Relaxed structures: Fm-3m Rb2SnCl6(110) on F-43m InP(110)

1 cell of Rb2SnCl6(110) on 3 of InP(110), with [1-10] along [1-1-2]; the film is strained by +1.7% and +1.7% in the plane and −0.7% along its normal. The learned potential PET-MAD placed the film on the substrate, for up to three pairs of terminations. DFT then relaxed up to 6 Å on each side of the interface, with the rest of the substrate held and the rest of the film rigid, and the same atoms of each slab alone.

The interface (36 Cl, 33 In, 33 P, 12 Rb and 6 Sn atoms), relaxed in r2SCAN+rVV10:
120
Lattice="4.162 5.886 0 -8.3241 5.886 0 0 0 57.6" pbc="T T F"
P -2.083 4.235 6.725
P 2.079 4.235 6.725
P -2.083 10.121 6.725
In -4.165 5.468 7.386
In -0.003 5.468 7.386
In -4.165 11.354 7.386
In -2.078 2.93 8.945
In -6.24 8.816 8.945
In -2.078 8.816 8.945
P 0.002 1.466 9.045
P -4.16 7.352 9.045
P 0.002 7.352 9.045
P -2.08 4.383 11.079
P 2.082 4.383 11.079
In -4.16 5.865 11.139
In 0.002 5.865 11.139
P -2.08 10.269 11.079
In -4.16 11.752 11.139
P 0 1.472 13.185
In -2.081 2.943 13.185
In 2.081 2.943 13.185
P -4.162 7.357 13.185
P 0 7.357 13.185
In -2.081 8.829 13.185
In 0 0 15.266
P -6.243 4.414 15.266
P -2.081 4.415 15.266
P 2.081 4.415 15.266
In -4.162 5.886 15.266
In 0 5.886 15.266
P 0 1.472 17.347
In -2.081 2.943 17.347
In 2.081 2.943 17.347
P -4.162 7.357 17.347
P 0 7.357 17.347
In -2.081 8.829 17.347
In 0 0 19.428
P -6.243 4.414 19.428
P -2.081 4.415 19.428
P 2.081 4.415 19.428
In -4.162 5.886 19.428
In 0 5.886 19.428
P 0 1.472 21.509
In -2.081 2.943 21.509
In 2.081 2.943 21.509
P -4.162 7.357 21.509
P 0 7.357 21.509
In -2.081 8.829 21.509
P 2.065 4.471 23.51
P -2.085 4.369 23.638
In -8.299 5.879 23.581
In -4.147 5.866 23.572
In -0.05 5.91 23.61
P -2.071 10.265 23.641
In -6.26 8.79 25.475
P -4.147 7.378 25.649
P -0.023 1.482 25.655
P 0.007 7.33 25.73
In -2.097 2.977 25.822
In -2.057 8.866 25.828
In -4.195 5.527 27.368
P 2.089 4.46 27.491
In -8.148 5.766 27.607
In -0.203 5.764 27.745
P -2.16 4.226 28.041
P -2.062 10.126 28.07
Cl -5.949 8.718 28.799
Cl -0.387 1.04 29.751
Cl -0.207 7.093 29.807
Sn 1.971 4.724 31.386
Rb -2.252 3.147 31.534
Cl -4.267 9.248 31.773
Rb -6.453 6.18 31.892
Cl 0.733 3.294 33.117
Cl 2.684 6.265 33.248
Cl -3.241 6.043 33.331
Cl -1.05 9.097 33.346
Cl -2.244 3.25 35.143
Sn -4.237 4.635 35.093
Cl -6.25 6.054 35.114
Rb -0.117 6.101 35.149
Rb -4.329 9.112 35.079
Cl -3.266 6.078 36.804
Cl -1.109 9.125 36.804
Cl 0.969 3.241 36.884
Cl 2.98 6.076 36.884
Rb -2.18 3.183 38.605
Sn 1.974 4.659 38.604
Rb -6.359 6.138 38.605
Cl -0.024 6.085 38.604
Cl -4.349 9.121 38.605
Cl 0.972 3.239 40.324
Cl 2.978 6.078 40.324
Cl -3.263 6.076 40.404
Cl -1.111 9.127 40.404
Cl -2.268 3.235 42.125
Sn -4.269 4.659 42.125
Cl -6.267 6.085 42.124
Rb -0.116 6.138 42.126
Rb -4.261 9.069 42.125
Cl -3.266 6.078 43.845
Cl -1.109 9.125 43.845
Cl 0.969 3.241 43.924
Cl 2.98 6.076 43.925
Rb -2.194 3.192 45.64
Sn 1.975 4.659 45.642
Rb -6.346 6.13 45.638
Cl -0.025 6.079 45.621
Cl -4.351 9.126 45.618
Cl 0.987 3.26 47.396
Cl -3.28 6.046 47.395
Cl 2.967 6.055 47.395
Cl -1.093 9.154 47.398
Rb -0.299 6.272 48.998
Rb -4.076 8.936 48.988
Cl -2.272 3.24 49.121
Cl -6.265 6.077 49.114
Sn -4.27 4.658 49.201
Cl -3.235 6.121 50.823
Cl -1.144 9.086 50.827

The strained slab of Fm-3m Rb2SnCl6(110) alone (36 Cl, 12 Rb and 6 Sn atoms), relaxed in r2SCAN+rVV10:
54
Lattice="4.162 5.886 0 -8.3241 5.886 0 0 0 34.56" pbc="T T F"
Cl 0.94 3.208 6.818
Cl 3.009 6.13 6.818
Sn 1.979 4.666 8.443
Cl -0.017 6.084 8.528
Cl -4.348 9.133 8.523
Rb -6.541 6.279 8.645
Rb -1.991 3.059 8.655
Cl 0.993 3.276 10.247
Cl -3.273 6.065 10.248
Cl 2.967 6.056 10.248
Cl -1.091 9.155 10.246
Cl -2.263 3.249 12.026
Sn -4.264 4.667 12.001
Cl -6.264 6.085 12.023
Rb -0.098 6.139 12.006
Rb -4.269 9.087 12.004
Cl -3.261 6.087 13.719
Cl -1.105 9.134 13.719
Cl 0.974 3.25 13.799
Cl 2.984 6.085 13.799
Rb -2.176 3.192 15.52
Sn 1.978 4.668 15.52
Rb -6.355 6.147 15.52
Cl -0.02 6.094 15.519
Cl -4.345 9.13 15.52
Cl 0.976 3.248 17.239
Cl 2.982 6.087 17.239
Cl -3.259 6.085 17.32
Cl -1.107 9.136 17.319
Cl -2.264 3.244 19.04
Sn -4.265 4.668 19.04
Cl -6.263 6.094 19.039
Rb -0.112 6.147 19.041
Rb -4.257 9.078 19.04
Cl 0.974 3.25 20.839
Cl -3.261 6.087 20.759
Cl 2.984 6.085 20.84
Cl -1.105 9.134 20.759
Cl -0.02 6.088 22.536
Cl -4.347 9.135 22.533
Rb -2.189 3.2 22.555
Sn 1.979 4.667 22.557
Rb -6.341 6.139 22.552
Cl 0.991 3.269 24.311
Cl -3.276 6.055 24.31
Cl 2.971 6.064 24.31
Cl -1.089 9.163 24.313
Rb -0.295 6.281 25.913
Rb -4.072 8.944 25.903
Cl -2.268 3.249 26.036
Cl -6.261 6.086 26.029
Sn -4.265 4.667 26.116
Cl -3.231 6.13 27.738
Cl -1.14 9.095 27.742
